Relaxed structures: P63mc GaN(10-10) on C2/c BiVO4(11-1)

4 cells of GaN(10-10) on 2 of BiVO4(11-1), with [0001] along [101]; the film is strained by −0.7% and −1.3% in the plane and +0.6% along its normal. The learned potential PET-MAD placed the film on the substrate, for up to three pairs of terminations. DFT then relaxed up to 6 Å on each side of the interface, with the rest of the substrate held and the rest of the film rigid, and the same atoms of each slab alone.

The interface (16 Bi, 56 Ga, 56 N, 64 O and 16 V atoms), relaxed in r2SCAN+rVV10:
208
Lattice="5.1177 0 0 -0.0016 12.6431 0 0 0 50.4" pbc="T T F"
O 0.85 4.453 6.633
O 3.408 10.774 6.633
Bi 5.084 0.012 6.854
Bi 2.524 6.333 6.854
O 4.489 2.168 7.036
O 1.929 8.49 7.036
O 1.833 1.114 7.491
O 4.391 7.436 7.491
V 5.01 3.641 7.702
V 2.45 9.962 7.702
O 3.582 4.681 7.989
O 1.023 11.002 7.989
O 1.437 6.241 8.704
O 3.995 12.562 8.704
V 2.586 0.969 8.991
V 0.026 7.29 8.991
O 0.704 3.413 9.246
O 3.262 9.735 9.246
O 3.255 2.368 9.76
O 0.695 8.69 9.76
O 1.401 0.374 10.022
O 3.959 6.695 10.022
Bi 2.519 4.568 10.093
Bi 5.077 10.89 10.093
Bi 5.099 2.014 11.325
Bi 2.539 8.335 11.325
O 1.248 6.221 11.463
O 3.806 12.543 11.463
O 4.398 4.277 11.676
O 1.838 10.598 11.676
O 1.839 3.327 12.096
O 4.397 9.649 12.096
V 0.003 5.631 12.474
V 2.561 11.953 12.474
O 1.292 0.441 12.754
O 3.85 6.762 12.754
O 3.833 1.874 13.355
O 1.273 8.196 13.355
V 2.562 3.005 13.635
V 0.002 9.327 13.635
O 0.726 5.309 14.013
O 3.284 11.631 14.013
O 3.285 4.359 14.433
O 0.725 10.681 14.433
O 1.291 2.45 14.659
O 3.849 8.772 14.659
Bi 0.003 0.347 14.809
Bi 2.561 6.668 14.809
Bi 0.002 4.034 15.974
Bi 2.56 10.355 15.974
O 3.832 1.93 16.124
O 1.272 8.252 16.124
O 1.838 0.021 16.351
O 4.396 6.343 16.351
O 1.837 5.393 16.77
O 4.395 11.714 16.77
V 2.561 1.375 17.149
V 0.001 7.697 17.149
O 1.29 2.506 17.428
O 3.848 8.828 17.428
O 3.831 3.94 18.03
O 1.271 10.261 18.03
V 2.56 5.071 18.309
V 0 11.393 18.309
O 3.284 1.054 18.687
O 0.724 7.375 18.687
O 3.228 6.433 19.076
O 0.704 0.05 19.192
O 1.27 4.495 19.321
O 3.828 10.813 19.287
Bi 0.064 2.526 19.409
Bi 2.618 8.753 19.459
O 3.804 4.124 20.665
Bi 2.604 12.357 20.716
Bi 5.092 6.125 20.752
O 1.923 2.165 20.875
O 4.394 8.453 20.942
O 1.533 10.347 20.982
V 2.506 3.569 21.663
O 1.649 7.438 21.668
V 0.127 9.696 21.821
O 4.133 10.953 21.914
O 1.174 4.593 22.081
O 0.017 0.838 22.26
O 3.827 6.042 22.793
O 2.532 0.258 22.977
O 3.274 3.134 23.103
V 2.405 7.026 23.173
V 1.028 0.823 23.528
O 0.36 9.47 23.503
O 2.881 8.437 23.822
Bi 4.658 4.387 24.2
Bi 3.84 10.806 24.315
O 1.389 6.183 24.367
O 1.009 2.346 24.465
O 0.649 12.115 24.667
Ga 1.753 2.763 26.195
N 3.632 2.902 26.178
N 3.704 5.923 26.168
Ga 1.815 5.986 26.2
N 3.639 9.269 26.265
N 3.498 12.245 26.283
Ga 1.609 12.289 26.356
Ga 1.793 9.149 26.471
Ga 4.196 1.273 27.004
Ga 4.269 7.554 26.977
N 1.07 4.394 27.051
N 1.086 7.546 27.103
N 1.014 1.25 27.166
Ga 4.232 4.399 27.201
N 0.996 10.694 27.223
Ga 4.186 10.773 27.311
N 3.606 1.255 28.94
Ga 1.676 4.394 28.945
N 3.634 7.567 28.911
Ga 1.671 1.258 28.984
N 3.609 4.41 29.021
Ga 1.697 7.543 28.985
Ga 1.662 10.729 29.074
N 3.585 10.733 29.106
N 1.046 2.835 29.909
Ga 4.223 2.814 29.906
N 1.055 5.975 29.895
Ga 4.229 6.001 29.901
N 1.048 9.116 29.92
Ga 4.228 9.112 29.919
N 1.034 12.325 29.927
Ga 4.216 12.356 29.925
Ga 1.668 2.824 31.754
N 3.608 2.827 31.751
Ga 1.668 5.985 31.754
N 3.608 5.988 31.751
Ga 1.667 9.146 31.754
N 3.607 9.149 31.751
Ga 1.667 12.307 31.754
N 3.607 12.31 31.751
N 1.049 1.245 32.688
Ga 4.227 1.246 32.685
N 1.048 4.406 32.688
Ga 4.227 4.407 32.685
N 1.048 7.567 32.688
Ga 4.226 7.568 32.685
N 1.048 10.728 32.688
Ga 4.226 10.729 32.685
Ga 1.669 1.244 34.528
N 3.608 1.247 34.524
Ga 1.668 4.405 34.528
N 3.608 4.408 34.524
Ga 1.668 7.566 34.528
N 3.607 7.569 34.524
Ga 1.667 10.726 34.528
N 3.607 10.729 34.524
N 1.048 2.826 35.461
Ga 4.227 2.827 35.458
N 1.048 5.986 35.461
Ga 4.226 5.987 35.458
N 1.048 9.147 35.461
Ga 4.226 9.148 35.458
N 1.047 12.308 35.461
Ga 4.226 12.309 35.458
Ga 1.668 2.824 37.301
N 3.608 2.827 37.298
Ga 1.668 5.985 37.301
N 3.608 5.988 37.298
Ga 1.667 9.146 37.301
N 3.607 9.149 37.298
Ga 1.667 12.307 37.301
N 3.607 12.31 37.298
N 1.049 1.245 38.235
Ga 4.227 1.246 38.232
N 1.048 4.406 38.235
Ga 4.227 4.407 38.232
N 1.048 7.567 38.235
Ga 4.226 7.568 38.232
N 1.048 10.728 38.235
Ga 4.226 10.729 38.232
Ga 1.657 1.244 40.084
N 3.6 1.245 40.07
Ga 1.657 4.405 40.084
N 3.6 4.406 40.07
Ga 1.656 7.566 40.084
N 3.6 7.566 40.07
Ga 1.656 10.726 40.084
N 3.599 10.727 40.07
N 1.056 2.824 41.008
Ga 4.246 2.825 40.951
N 1.056 5.985 41.008
Ga 4.245 5.986 40.951
N 1.055 9.146 41.008
Ga 4.245 9.147 40.951
N 1.055 12.307 41.008
Ga 4.245 12.308 40.951
N 3.586 2.825 42.844
N 3.586 5.985 42.844
N 3.586 9.146 42.844
N 3.585 12.307 42.844
Ga 1.656 2.824 42.927
Ga 1.656 5.985 42.927
Ga 1.656 9.145 42.927
Ga 1.655 12.306 42.927
Ga 4.394 1.244 43.487
Ga 4.394 4.405 43.487
Ga 4.393 7.566 43.487
Ga 4.393 10.726 43.487
N 1.062 1.243 43.764
N 1.062 4.404 43.764
N 1.062 7.565 43.764
N 1.061 10.725 43.764

The strained slab of P63mc GaN(10-10) alone (56 Ga and 56 N atoms), relaxed in r2SCAN+rVV10:
112
Lattice="5.1177 0 0 -0.0016 12.6431 0 0 0 30.72" pbc="T T F"
N 3.62 2.823 6.593
N 3.62 5.984 6.593
N 3.619 9.144 6.593
N 3.619 12.305 6.593
Ga 1.832 2.823 6.851
Ga 1.832 5.983 6.852
Ga 1.831 9.144 6.852
Ga 1.831 12.305 6.852
Ga 4.215 1.243 7.418
Ga 4.215 4.403 7.418
Ga 4.214 7.564 7.418
Ga 4.214 10.725 7.418
N 1.029 1.242 7.508
N 1.029 4.403 7.508
N 1.029 7.564 7.508
N 1.028 10.725 7.508
N 3.616 1.243 9.348
N 3.616 4.404 9.348
N 3.615 7.564 9.348
N 3.615 10.725 9.348
Ga 1.691 1.242 9.397
Ga 1.69 4.403 9.397
Ga 1.69 7.564 9.397
Ga 1.689 10.725 9.397
N 1.045 2.822 10.284
Ga 4.219 2.823 10.266
N 1.045 5.983 10.284
Ga 4.218 5.984 10.266
N 1.044 9.144 10.284
Ga 4.218 9.145 10.266
N 1.044 12.305 10.284
Ga 4.218 12.306 10.266
Ga 1.673 2.822 12.122
N 3.613 2.825 12.119
Ga 1.672 5.982 12.122
N 3.612 5.985 12.119
Ga 1.672 9.143 12.122
N 3.612 9.146 12.119
Ga 1.671 12.304 12.122
N 3.611 12.307 12.119
N 1.053 1.242 13.056
Ga 4.231 1.244 13.052
N 1.053 4.403 13.056
Ga 4.231 4.404 13.052
N 1.052 7.564 13.056
Ga 4.231 7.565 13.052
N 1.052 10.725 13.056
Ga 4.23 10.726 13.052
Ga 1.673 1.241 14.895
N 3.613 1.244 14.892
Ga 1.673 4.402 14.895
N 3.612 4.405 14.892
Ga 1.672 7.563 14.895
N 3.612 7.566 14.892
Ga 1.672 10.724 14.895
N 3.611 10.727 14.892
N 1.053 2.823 15.829
Ga 4.231 2.824 15.826
N 1.053 5.984 15.829
Ga 4.231 5.985 15.826
N 1.052 9.144 15.829
Ga 4.23 9.146 15.826
N 1.052 12.305 15.829
Ga 4.23 12.306 15.826
Ga 1.673 2.822 17.669
N 3.613 2.825 17.666
Ga 1.672 5.982 17.669
N 3.612 5.985 17.666
Ga 1.672 9.143 17.669
N 3.612 9.146 17.666
Ga 1.671 12.304 17.669
N 3.611 12.307 17.666
N 1.053 1.242 18.603
Ga 4.231 1.244 18.599
N 1.053 4.403 18.603
Ga 4.231 4.404 18.599
N 1.052 7.564 18.603
Ga 4.231 7.565 18.599
N 1.052 10.725 18.603
Ga 4.23 10.726 18.599
N 3.605 1.242 20.438
N 3.604 4.403 20.438
N 3.604 7.564 20.438
N 3.604 10.724 20.438
Ga 1.661 1.241 20.451
Ga 1.661 4.402 20.451
Ga 1.661 7.563 20.451
Ga 1.66 10.724 20.451
Ga 4.25 2.823 21.319
Ga 4.25 5.984 21.319
Ga 4.249 9.144 21.319
Ga 4.249 12.305 21.319
N 1.061 2.822 21.375
N 1.06 5.982 21.375
N 1.06 9.143 21.375
N 1.059 12.304 21.375
N 3.591 2.822 23.212
N 3.59 5.983 23.212
N 3.59 9.143 23.212
N 3.59 12.304 23.212
Ga 1.661 2.821 23.295
Ga 1.661 5.982 23.295
Ga 1.66 9.143 23.295
Ga 1.66 12.303 23.295
Ga 4.399 1.241 23.855
Ga 4.398 4.402 23.855
Ga 4.398 7.563 23.855
Ga 4.397 10.724 23.855
N 1.067 1.24 24.131
N 1.067 4.401 24.131
N 1.066 7.562 24.131
N 1.066 10.723 24.131
